Relaxed structures from a DFT study of Mo at the (10-11)[1-210] symmetric tilt grain boundary in hcp Ru

They can include metastable forms and reference structures, such as a clean host or a free molecule. Learned potentials proposed many of the starting structures, and made any amorphous part.

A bicrystal and its third vector (MoRu139), relaxed in r2SCAN:
140
Lattice="6.7603 -4.8633 0 6.7603 4.8633 0 0 0 28.8769" pbc="T T T"
Ru 6.082 -2.668 0
Ru 8.786 -2.668 0
Ru 2.026 -0.427 0
Ru 4.731 -0.427 0
Ru 7.434 -0.427 0
Ru 10.138 -0.427 0
Ru 12.843 -0.426 0
Ru 4.731 2.196 0
Ru 7.434 2.196 0
Ru 10.139 2.195 0
Ru 7.434 -4.098 1.887
Ru 3.378 0.765 1.887
Ru 6.082 0.765 1.887
Ru 8.787 0.765 1.887
Ru 11.49 0.765 1.887
Ru 4.73 -1.52 2.276
Ru 7.435 -1.52 2.276
Ru 10.138 -1.52 2.276
Ru 6.082 3.343 2.275
Ru 8.786 3.343 2.276
Ru 6.082 -3.009 3.976
Ru 8.787 -3.009 3.976
Ru 4.731 1.854 3.976
Ru 7.434 1.854 3.976
Ru 10.138 1.854 3.976
Ru 0.673 -0.393 4.296
Ru 3.378 -0.393 4.296
Ru 6.082 -0.393 4.296
Ru 8.786 -0.393 4.296
Ru 11.491 -0.393 4.296
Ru 4.731 -1.88 6.017
Ru 7.433 -1.879 6.017
Ru 10.138 -1.879 6.018
Ru 6.082 2.984 6.017
Ru 8.786 2.984 6.018
Ru 6.082 -4.124 6.362
Ru 2.025 0.741 6.363
Ru 4.729 0.74 6.363
Ru 7.435 0.74 6.363
Ru 10.139 0.741 6.363
Ru 3.377 -0.751 8.07
Ru 6.082 -0.753 8.07
Ru 8.788 -0.751 8.069
Ru 11.491 -0.754 8.068
Ru 7.434 4.109 8.068
Ru 4.729 -2.997 8.414
Ru 7.435 -2.997 8.414
Ru 3.379 1.868 8.41
Ru 6.082 1.868 8.414
Ru 8.786 1.868 8.41
Ru 2.032 0.38 10.13
Ru 4.731 0.383 10.129
Ru 7.433 0.383 10.129
Ru 10.133 0.38 10.13
Ru 12.843 0.377 10.139
Ru 3.381 -1.87 10.456
Ru 6.082 -1.868 10.46
Ru 8.784 -1.87 10.456
Ru 4.728 2.996 10.458
Ru 7.436 2.996 10.458
Ru 4.732 -3.361 12.155
Ru 7.432 -3.361 12.155
Ru 3.376 1.51 12.162
Ru 6.082 1.495 12.159
Ru 8.789 1.51 12.163
Ru 2.027 -0.779 12.545
Ru 4.72 -0.775 12.537
Ru 7.444 -0.775 12.537
Ru 10.138 -0.779 12.545
Ru 6.082 4.088 12.549
Ru 3.371 -2.205 14.439
Mo 6.082 -2.212 14.438
Ru 8.793 -2.205 14.439
Ru 0.676 0.407 14.438
Ru 3.382 0.408 14.438
Ru 6.082 0.419 14.438
Ru 8.782 0.408 14.438
Ru 11.488 0.407 14.438
Ru 4.742 2.647 14.439
Ru 7.422 2.647 14.439
Ru 2.026 -0.779 16.332
Ru 4.72 -0.776 16.339
Ru 7.443 -0.776 16.34
Ru 10.137 -0.779 16.332
Ru 6.082 4.087 16.328
Ru 4.732 -3.361 16.722
Ru 7.432 -3.361 16.722
Ru 3.375 1.511 16.714
Ru 6.082 1.496 16.718
Ru 8.788 1.511 16.714
Ru 3.38 -1.87 18.421
Ru 6.082 -1.868 18.417
Ru 8.783 -1.87 18.421
Ru 4.728 2.997 18.419
Ru 7.436 2.997 18.419
Ru 2.031 0.38 18.746
Ru 4.731 0.383 18.748
Ru 7.432 0.383 18.748
Ru 10.132 0.38 18.746
Ru 12.842 0.377 18.737
Ru 4.729 -2.998 20.463
Ru 7.435 -2.998 20.463
Ru 3.378 1.867 20.466
Ru 6.082 1.866 20.463
Ru 8.786 1.867 20.466
Ru 3.376 -0.752 20.808
Ru 6.082 -0.754 20.808
Ru 8.787 -0.752 20.808
Ru 11.49 -0.755 20.809
Ru 7.434 4.108 20.809
Ru 6.082 -4.124 22.514
Ru 2.026 0.742 22.514
Ru 4.729 0.74 22.514
Ru 7.435 0.74 22.514
Ru 10.139 0.742 22.514
Ru 4.731 -1.879 22.86
Ru 7.433 -1.879 22.86
Ru 10.138 -1.878 22.859
Ru 6.082 2.985 22.86
Ru 8.786 2.985 22.859
Ru 0.674 -0.393 24.582
Ru 3.378 -0.393 24.582
Ru 6.082 -0.393 24.582
Ru 8.786 -0.393 24.582
Ru 11.491 -0.393 24.582
Ru 6.082 -3.009 24.901
Ru 8.787 -3.01 24.901
Ru 4.73 1.853 24.901
Ru 7.434 1.853 24.901
Ru 10.138 1.853 24.901
Ru 4.73 -1.521 26.601
Ru 7.435 -1.521 26.601
Ru 10.138 -1.521 26.601
Ru 6.082 3.342 26.602
Ru 8.786 3.342 26.601
Ru 7.434 -4.098 26.991
Ru 3.378 0.765 26.991
Ru 6.082 0.765 26.99
Ru 8.787 0.765 26.991
Ru 11.49 0.765 26.991

A bicrystal and its third vector (MoRu83), relaxed in r2SCAN:
84
Lattice="4.0562 -4.8633 0 4.0562 4.8633 0 0 0.0001 28.8875" pbc="T T T"
Ru 3.38 -2.664 0.001
Ru 2.028 -0.421 0.001
Ru 4.732 -0.422 0.002
Ru 7.436 -0.423 0.002
Ru 2.028 2.199 0
Ru 4.732 2.199 0.001
Ru 0.677 0.771 1.889
Ru 3.38 0.772 1.889
Ru 6.083 0.771 1.889
Ru 2.028 -1.515 2.277
Ru 4.732 -1.515 2.276
Ru 3.38 3.349 2.278
Ru 3.38 -3.003 3.976
Ru 2.027 1.859 3.977
Ru 4.733 1.859 3.977
Ru 0.675 -0.388 4.296
Ru 3.38 -0.389 4.297
Ru 6.085 -0.389 4.297
Ru 2.027 -1.875 6.019
Ru 4.733 -1.875 6.019
Ru 3.38 2.989 6.02
Ru 2.029 0.744 6.364
Ru 4.731 0.745 6.363
Ru 7.436 0.745 6.363
Ru 0.675 -0.749 8.069
Ru 3.38 -0.745 8.075
Ru 6.085 -0.749 8.069
Ru 4.73 -2.991 8.413
Ru 3.38 1.871 8.413
Ru 6.086 1.872 8.413
Ru 2.032 0.386 10.127
Ru 4.729 0.386 10.126
Ru 7.437 0.386 10.141
Ru 3.38 -1.865 10.461
Ru 6.085 -1.865 10.46
Ru 4.732 2.999 10.46
Ru 4.728 -3.352 12.162
Ru 3.38 1.502 12.166
Ru 6.089 1.511 12.162
Ru 2.025 -0.77 12.536
Ru 4.735 -0.769 12.535
Ru 7.437 -0.771 12.555
Mo 3.38 -2.207 14.444
Ru 6.083 -2.207 14.444
Ru 0.682 0.405 14.445
Ru 3.38 0.426 14.445
Ru 6.079 0.405 14.445
Ru 4.735 2.656 14.445
Ru 7.437 -0.772 16.335
Ru 2.025 -0.77 16.355
Ru 4.735 -0.77 16.355
Ru 4.728 -3.353 16.729
Ru 3.381 1.501 16.724
Ru 6.089 1.511 16.728
Ru 3.38 -1.866 18.43
Ru 6.085 -1.866 18.431
Ru 4.732 2.999 18.431
Ru 7.436 0.385 18.75
Ru 2.032 0.386 18.764
Ru 4.729 0.386 18.764
Ru 4.73 -2.99 20.477
Ru 3.38 1.871 20.477
Ru 6.086 1.872 20.477
Ru 0.675 -0.749 20.822
Ru 3.38 -0.745 20.816
Ru 6.085 -0.749 20.822
Ru 2.029 0.745 22.527
Ru 4.731 0.745 22.527
Ru 7.436 0.745 22.527
Ru 2.027 -1.875 22.872
Ru 4.733 -1.875 22.872
Ru 3.38 2.99 22.87
Ru 0.675 -0.388 24.594
Ru 3.38 -0.389 24.593
Ru 6.085 -0.388 24.594
Ru 3.38 -3.003 24.914
Ru 2.027 1.859 24.913
Ru 4.732 1.859 24.913
Ru 2.028 -1.516 26.614
Ru 4.732 -1.516 26.614
Ru 3.38 3.349 26.613
Ru 0.677 0.771 27.001
Ru 3.38 0.772 27.002
Ru 6.083 0.771 27.001

A bicrystal and its third vector (MoRu27), relaxed in r2SCAN:
28
Lattice="2.7041 0 0.0001 -1.352 4.8633 0.0001 0.0006 0.0005 28.9542" pbc="T T T"
Ru 2.026 2.191 0.001
Ru 0.674 4.437 0.001
Ru 0.673 0.764 1.89
Ru 0.673 3.342 2.275
Ru 2.025 1.856 3.978
Ru -0.679 4.472 4.295
Ru 0.673 2.988 6.019
Ru 2.025 0.744 6.365
Ru -0.68 4.114 8.071
Ru 0.672 1.873 8.412
Ru 2.024 0.389 10.123
Ru -0.68 2.998 10.469
Ru 0.672 1.498 12.171
Ru 0.672 4.104 12.539
Ru 0.672 0.389 14.478
Mo -0.679 2.643 14.479
Ru 0.674 4.106 16.417
Ru 0.675 1.5 16.785
Ru -0.677 3 18.487
Ru 2.028 0.391 18.833
Ru 0.675 1.875 20.545
Ru -0.677 4.116 20.885
Ru 2.027 0.746 22.591
Ru 0.674 2.99 22.937
Ru -0.678 4.474 24.662
Ru 2.027 1.857 24.978
Ru 0.675 3.344 26.68
Ru 0.675 0.767 27.067
